Relaxed structures: C2/c Lu2SiO5(20-1) on Imm2 SrSi6N8(110)

1 cell of Lu2SiO5(20-1) on 2 of SrSi6N8(110), with [010] along [1-11]; the film is strained by +3.2% and −1.1% in the plane and −0.7% along its normal. The learned potential PET-MAD placed the film on the substrate, for up to three pairs of terminations. DFT then relaxed up to 6 Å on each side of the interface, with the rest of the substrate held and the rest of the film rigid, and the same atoms of each slab alone.

The interface (24 Lu, 64 N, 60 O, 60 Si and 8 Sr atoms), relaxed in r2SCAN+rVV10:
216
Lattice="2.4033 6.0773 0 -7.21 6.0773 0 0 0 60.48" pbc="T T F"
N -4.198 4.016 7.883
N 0.608 4.016 7.883
Si 0.483 2.407 8.147
Si -1.921 8.485 8.147
Si -4.944 4.966 9.005
Si -0.137 4.966 9.005
N -1.733 4.891 9.32
N -4.136 10.968 9.32
N 0.266 1.736 9.652
N -2.138 7.814 9.652
Si -0.004 0.119 10.132
Si -2.408 6.196 10.132
N -4.128 5.882 10.228
N 0.678 5.882 10.228
Sr -2.336 2.981 11.033
Sr -4.74 9.058 11.033
N -6.548 6.016 11.748
N -1.741 6.016 11.748
Si -4.858 5.607 11.812
Si -0.052 5.607 11.812
N -4.544 4.015 12.247
N 0.263 4.015 12.247
N -4.153 6.812 12.884
N 0.654 6.812 12.884
Si -0.089 0.347 13.234
Si -2.493 6.424 13.234
Si -0.054 3.345 13.742
Si -2.457 9.423 13.742
N 0.646 1.758 13.908
N -1.757 7.835 13.908
N -1.757 3.194 14.092
N -4.16 9.271 14.092
Si -4.861 7.684 14.258
Si -0.054 7.684 14.258
Si -2.495 4.617 14.762
Si -4.898 10.694 14.762
N -4.156 4.217 15.101
N 0.65 4.217 15.101
N -4.539 6.998 15.749
N 0.268 6.999 15.749
Si -4.861 5.415 16.182
Si -0.054 5.415 16.182
N -1.757 5.046 16.275
N -4.16 11.123 16.275
Sr 0 1.981 16.998
Sr -2.404 8.058 16.998
N -4.16 4.993 17.721
N 0.646 4.993 17.721
Si -2.457 4.623 17.814
Si -4.861 10.7 17.814
N -2.136 3.04 18.247
N -4.539 9.117 18.247
N -6.56 5.822 18.895
N -1.753 5.822 18.895
Si -4.898 5.422 19.234
Si -0.092 5.422 19.234
Si -2.457 2.355 19.738
Si -4.861 8.432 19.738
N -4.16 6.845 19.904
N 0.646 6.845 19.904
N 0.646 2.204 20.088
N -1.757 8.281 20.088
Si -0.054 0.616 20.254
Si -2.457 6.693 20.254
Si -0.092 3.626 20.758
Si -2.495 9.704 20.758
N -1.753 3.227 21.097
N -4.156 9.304 21.097
N -6.942 6.008 21.745
N -2.136 6.008 21.745
Si -2.457 4.425 22.178
Si -4.861 10.502 22.178
N -4.16 4.056 22.271
N 0.646 4.056 22.271
Sr -4.807 7.068 22.994
Sr 0 7.068 22.994
N -1.757 4.003 23.717
N -4.16 10.08 23.717
Si -0.054 3.633 23.81
Si -2.457 9.71 23.81
N 0.268 2.05 24.243
N -2.136 8.127 24.243
N -4.156 4.831 24.891
N 0.65 4.831 24.891
Si -2.495 4.432 25.23
Si -4.898 10.509 25.23
Si -0.054 1.365 25.734
Si -2.457 7.442 25.734
N -6.564 5.854 25.9
N -1.757 5.854 25.9
N -4.16 7.29 26.084
N 0.646 7.29 26.084
Si -4.861 5.703 26.25
Si -0.054 5.703 26.25
Si -2.493 2.638 26.752
Si -4.888 8.707 26.793
N 0.652 2.235 27.12
N -1.746 8.296 27.09
N -4.548 4.973 27.743
N 0.238 5.039 27.722
Si -0.051 3.462 28.172
Si -2.443 9.454 28.213
N -1.755 3.107 28.251
N -4.152 9.103 28.328
Sr -2.3 5.925 28.883
Sr -4.831 11.992 28.885
N 0.71 3.337 29.719
N -1.74 8.928 29.73
Si -2.396 2.667 29.826
Si -4.907 8.778 29.894
N 0.342 7.104 30.148
N -5.03 7.104 30.185
N -1.767 3.859 30.883
N -4.108 9.644 31.112
Si -0.119 3.728 31.161
Si -2.418 9.49 31.227
N -4.067 4.877 31.637
Si -4.82 6.291 31.552
Si 0.291 6.77 31.783
N 0.196 5.104 32.138
O 0.308 2.451 32.182
O -2.259 8.47 32.558
Lu -2.17 5.118 32.918
O -4.827 6.846 33.14
Lu -4.297 8.996 33.383
Si -0.204 2.566 33.729
O -4.088 11.027 33.803
O -1.576 3.402 33.913
O -3.81 4.648 34.324
Lu 0.957 5.474 34.305
Si -5.109 5.594 34.326
Lu -1.052 8.457 34.445
O -0.42 1.21 34.527
O 1.046 3.294 34.475
O -1.112 6.269 34.639
O -3.121 8.663 35.279
O -5.315 6.27 35.756
O 1.078 5.596 36.396
Lu 0.18 1.354 36.591
O -0.257 8.157 36.593
Lu -1.03 6.107 36.881
Si -3.498 8.52 36.866
O -2.633 4.656 37.123
O -5.111 8.5 37.143
O -0.463 3.213 37.498
O -2.873 7.166 37.485
Si -2.099 3.222 37.639
Lu -4.479 5.657 37.678
O -3.012 9.739 37.861
Lu 1.584 4.329 38.003
O -6.673 6.214 38.208
O -0.095 5.622 38.82
O -2.591 3.024 39.181
O -4.519 5.442 39.772
Lu -2.33 9.236 39.988
O -4.766 10.339 40.096
Si -0.399 6.121 40.323
Lu -6.537 6.335 40.321
O -1.666 7.125 40.425
O 0.565 2.444 40.465
O 0.964 6.755 40.964
O -4.014 8.154 41.001
Lu -1.543 2.864 41.106
Si -5.283 9.155 41.104
O -0.921 4.942 41.334
Lu -3.346 6.045 41.438
O -3.561 3.759 41.656
O -5.489 6.172 42.246
O -5.587 9.652 42.608
O -1.41 2.986 43.221
Lu -0.051 4.868 43.423
O -2.671 5.548 43.564
Lu -3.563 3.553 43.779
Si -6.021 5.97 43.759
O 1.964 5.915 43.929
O -2.771 8.123 43.923
O -5.441 4.609 44.403
O -0.566 6.804 44.387
Lu -4.653 9.179 44.538
Si -2.195 6.757 44.556
O -5.551 7.184 44.749
Lu -0.955 1.773 44.891
O 0.401 3.659 45.096
O -2.634 3.067 45.708
O -2.727 6.546 46.069
O -4.655 8.964 46.66
Lu -4.869 6.68 46.876
O -0.095 1.707 46.984
Si -2.938 3.566 47.212
Lu 0.537 3.779 47.209
O -4.212 4.567 47.244
O 0.43 5.997 47.213
O -4.217 11.582 47.678
O -1.577 4.25 47.782
Lu -1.627 6.424 47.927
Si 1.785 6.553 47.928
O -0.987 8.489 48.297
Lu -3.453 9.638 48.376
O -3.639 7.304 48.582
O -5.611 9.53 49.153
O 1.486 6.835 49.48
O -5.212 5.031 50.067
O -1.519 6.342 50.088
Lu -0.178 8.134 50.495
Si 0.944 3.076 50.593
O -0.704 3.185 50.599
Lu -3.71 6.806 50.589
O -5.678 7.726 51.104
O -2.441 8.695 51.114
Lu -7.18 6.057 51.404
Si -4.75 4.223 51.463
O 1.212 4.303 51.617
O -3.129 4.631 51.592
Lu -0.869 5.115 51.625
O 0.423 6.812 52.026
O -5.666 4.952 52.541

The strained slab of C2/c Lu2SiO5(20-1) alone (24 Lu, 60 O and 12 Si atoms), relaxed in r2SCAN+rVV10:
96
Lattice="2.4033 6.0773 0 -7.21 6.0773 0 0 0 33.6" pbc="T T F"
O 0.997 2.715 6.804
O -2.267 7.719 7.168
O -1.512 3.648 7.513
O -4.593 6.399 7.544
Lu -2.498 5.607 7.637
Lu -4.208 8.478 7.732
Si -0.255 2.598 7.8
O -4.206 10.671 8.056
O -1.063 1.215 8.202
O -3.939 4.329 8.65
Si -5.248 5.324 8.576
Lu -0.86 8.351 8.626
Lu 0.942 5.168 8.65
O -1.049 6.12 9.035
O 0.478 3.061 9.217
O -3.093 8.439 9.63
O -5.541 6.07 9.981
O 1.147 5.603 10.607
Lu 0.102 1.401 10.771
O -0.085 8.135 10.846
Lu -1.029 6.146 11.224
Si -3.482 8.466 11.201
O -2.616 4.657 11.367
O -5.099 8.419 11.45
Si -2.049 3.246 11.922
O -0.415 3.226 11.883
Lu -4.542 5.679 11.933
O -2.846 7.151 11.902
O -3.008 9.741 12.12
Lu 1.588 4.331 12.262
O -6.669 6.216 12.467
O -0.09 5.624 13.079
O -2.587 3.026 13.44
O -4.515 5.444 14.031
Lu -2.326 9.237 14.247
O -4.761 10.341 14.355
Si -0.394 6.123 14.583
Lu -6.533 6.336 14.58
O 0.57 2.446 14.724
O -1.662 7.126 14.684
O 0.968 6.756 15.223
O -4.01 8.155 15.26
Lu -1.539 2.865 15.366
Si -5.278 9.157 15.363
O -0.916 4.944 15.594
Lu -3.342 6.047 15.698
O -3.557 3.761 15.915
O -5.485 6.174 16.505
O -5.582 9.653 16.867
O -1.406 2.988 17.481
Lu -0.046 4.87 17.682
O -2.667 5.55 17.823
Lu -3.559 3.554 18.038
Si -6.016 5.972 18.019
O 1.968 5.917 18.188
O -2.767 8.125 18.182
O -0.561 6.806 18.646
O -5.436 4.61 18.662
Si -2.191 6.759 18.816
Lu -4.648 9.181 18.797
O -5.547 7.186 19.008
Lu -0.951 1.775 19.15
O 0.405 3.66 19.355
O -2.63 3.069 19.968
O -2.723 6.548 20.328
O -4.651 8.966 20.919
Lu -4.865 6.682 21.135
O -0.09 1.708 21.244
Si -2.934 3.567 21.471
Lu 0.541 3.781 21.468
O -4.208 4.569 21.503
O 0.434 5.999 21.472
O -4.213 11.584 21.937
O -1.573 4.251 22.042
Lu -1.623 6.425 22.187
Si 1.789 6.555 22.187
O -0.982 8.491 22.556
Lu -3.449 9.64 22.635
O -3.635 7.306 22.841
O -5.607 9.532 23.413
O 1.49 6.836 23.739
O -5.207 5.032 24.327
O -1.515 6.344 24.347
Lu -3.705 6.807 24.848
Lu -0.173 8.136 24.754
Si 0.949 3.077 24.852
O -0.7 3.186 24.858
O -5.674 7.728 25.363
O -2.437 8.697 25.373
Si -4.746 4.225 25.722
Lu -7.176 6.059 25.663
O 1.216 4.305 25.876
O -3.124 4.632 25.851
Lu -0.865 5.117 25.885
O 0.428 6.814 26.285
O -5.662 4.954 26.8
